Relaxed structures: Pm-3m PrMg(110) on I4/mmm WSi2(110)

4 cells of PrMg(110) on 5 of WSi2(110), with [001] along [3-3-1]; the film is strained by +2.0% and +0.1% in the plane and −0.2% along its normal. The learned potential PET-MAD placed the film on the substrate, for up to three pairs of terminations. DFT then relaxed up to 6 Å on each side of the interface, with the rest of the substrate held and the rest of the film rigid, and the same atoms of each slab alone.

The interface (20 Mg, 20 Pr, 60 Si and 30 W atoms), relaxed in r2SCAN+rVV10:
130
Lattice="0.0454 7.834 0 -11.2472 3.917 0 0 0 38.4" pbc="T T F"
Si -1.097 0.643 6.668
Si -5.642 3.282 6.669
Si -1.134 3.282 6.669
Si -7.836 4.56 6.668
Si -3.328 4.56 6.668
Si -7.873 7.199 6.669
Si -3.365 7.199 6.669
Si -10.068 8.477 6.668
Si -5.56 8.477 6.668
Si -10.104 11.116 6.669
W -3.366 1.959 6.827
W -10.106 5.876 6.827
W -5.598 5.876 6.827
W -1.09 5.876 6.827
W -7.829 9.793 6.827
Si -2.246 1.307 8.952
Si -4.491 2.612 8.95
W -11.246 3.919 9.025
W -6.738 3.919 9.025
W -2.23 3.919 9.025
Si -8.986 5.224 8.952
Si -4.478 5.224 8.952
Si 0.03 5.224 8.952
Si -11.23 6.529 8.95
Si -6.723 6.529 8.95
Si -2.215 6.529 8.95
W -8.969 7.836 9.025
W -4.461 7.836 9.025
Si -6.709 9.141 8.952
Si -8.954 10.446 8.95
Si -1.115 0.648 11.229
W -3.37 1.958 11.229
Si -5.624 3.269 11.229
Si -1.117 3.269 11.229
Si -7.854 4.565 11.229
Si -3.346 4.565 11.229
W -10.109 5.875 11.229
W -5.601 5.875 11.229
W -1.093 5.875 11.229
Si -7.856 7.186 11.229
Si -3.348 7.186 11.229
Si -10.085 8.482 11.229
Si -5.577 8.482 11.229
W -7.832 9.793 11.229
Si -10.087 11.103 11.229
Si -2.248 1.308 13.499
Si -4.486 2.616 13.479
W -11.245 3.919 13.488
W -6.74 3.921 13.49
W -2.231 3.917 13.495
Si -8.994 5.228 13.508
Si -4.478 5.226 13.496
Si 0.02 5.225 13.503
Si -11.225 6.524 13.511
Si -6.718 6.522 13.497
Si -2.213 6.526 13.488
W -8.971 7.833 13.485
W -4.457 7.833 13.481
Si -6.712 9.143 13.482
Si -8.956 10.451 13.47
W -3.37 1.961 15.723
W -5.6 5.875 15.742
W -1.102 5.874 15.739
Si -5.554 8.473 15.725
W -7.838 9.794 15.695
Si -1.097 0.639 15.773
Si -5.612 3.277 15.773
Si -1.103 3.268 15.815
Si -7.861 4.576 15.804
Si -3.354 4.573 15.805
W -10.106 5.886 15.778
Si -7.857 7.173 15.779
Si -3.34 7.174 15.827
Si -10.079 8.472 15.758
Si -10.08 11.11 15.793
Si -6.706 9.146 17.792
Si -2.289 1.311 17.876
Si -11.174 9.174 17.888
W -6.731 3.887 17.963
W -2.249 3.917 17.987
Si -6.704 6.57 17.991
W -4.473 7.838 17.986
W -8.935 7.857 17.988
W -11.176 11.733 17.973
Si -4.497 2.583 18.075
Si -8.894 10.398 18.063
Si -8.984 5.218 18.178
Si -4.509 5.229 18.171
Si -2.191 6.519 18.232
Si -11.207 6.561 18.235
Pr -1.42 1.112 20.509
Mg -9.56 3.54 20.52
Mg -3.869 3.542 20.523
Pr -6.681 9.088 20.54
Pr -0.765 5.035 20.584
Pr -6.727 5.344 20.632
Mg -9.578 6.794 20.597
Mg -3.853 6.799 20.606
Mg -1.138 3.106 23.405
Mg -6.78 3.206 23.423
Mg -1.132 7.049 23.413
Mg -6.744 7.061 23.448
Pr -9.631 5.091 23.525
Pr -3.9 5.092 23.525
Pr -9.528 9.012 23.453
Pr -3.958 9.017 23.455
Pr -1.154 1.181 26.226
Mg -3.961 3.14 26.226
Pr -6.767 5.098 26.226
Pr -1.132 5.098 26.226
Mg -9.573 7.057 26.226
Mg -3.938 7.057 26.226
Pr -6.744 9.015 26.226
Mg -9.55 10.974 26.226
Mg -6.774 3.138 29.046
Mg -1.139 3.138 29.046
Pr -9.581 5.098 29.024
Pr -3.946 5.098 29.024
Mg -6.751 7.055 29.046
Mg -1.116 7.055 29.046
Pr -9.558 9.015 29.024
Pr -3.923 9.015 29.024
Pr -1.151 1.178 31.755
Mg -3.958 3.137 31.756
Pr -6.764 5.095 31.755
Pr -1.129 5.095 31.755
Mg -9.571 7.054 31.756
Mg -3.936 7.054 31.756
Pr -6.741 9.012 31.755
Mg -9.548 10.971 31.756

The strained slab of Pm-3m PrMg(110) alone (20 Mg and 20 Pr atoms), relaxed in r2SCAN+rVV10:
40
Lattice="0.0454 7.834 0 -11.2472 3.917 0 0 0 25.6" pbc="T T F"
Mg -3.954 3.195 7.223
Mg -9.567 7.112 7.223
Mg -3.932 7.112 7.223
Mg -9.544 11.029 7.223
Pr -1.149 1.237 7.454
Pr -6.761 5.154 7.454
Pr -1.126 5.154 7.454
Pr -6.738 9.071 7.454
Pr -9.578 5.154 9.975
Pr -3.943 5.154 9.975
Pr -9.556 9.071 9.975
Pr -3.921 9.071 9.975
Mg -6.772 3.195 10.09
Mg -1.137 3.195 10.09
Mg -6.75 7.112 10.09
Mg -1.115 7.112 10.09
Pr -1.149 1.237 12.8
Mg -3.956 3.195 12.8
Pr -6.762 5.154 12.8
Pr -1.127 5.154 12.8
Mg -9.568 7.112 12.8
Mg -3.933 7.112 12.8
Pr -6.739 9.071 12.8
Mg -9.545 11.029 12.8
Mg -6.769 3.194 15.62
Mg -1.134 3.194 15.62
Pr -9.576 5.154 15.598
Pr -3.941 5.154 15.598
Mg -6.746 7.111 15.62
Mg -1.111 7.111 15.62
Pr -9.553 9.071 15.598
Pr -3.918 9.071 15.598
Pr -1.146 1.233 18.329
Mg -3.954 3.192 18.33
Pr -6.759 5.15 18.329
Pr -1.124 5.15 18.329
Mg -9.566 7.109 18.33
Mg -3.931 7.109 18.33
Pr -6.736 9.067 18.329
Mg -9.543 11.027 18.33
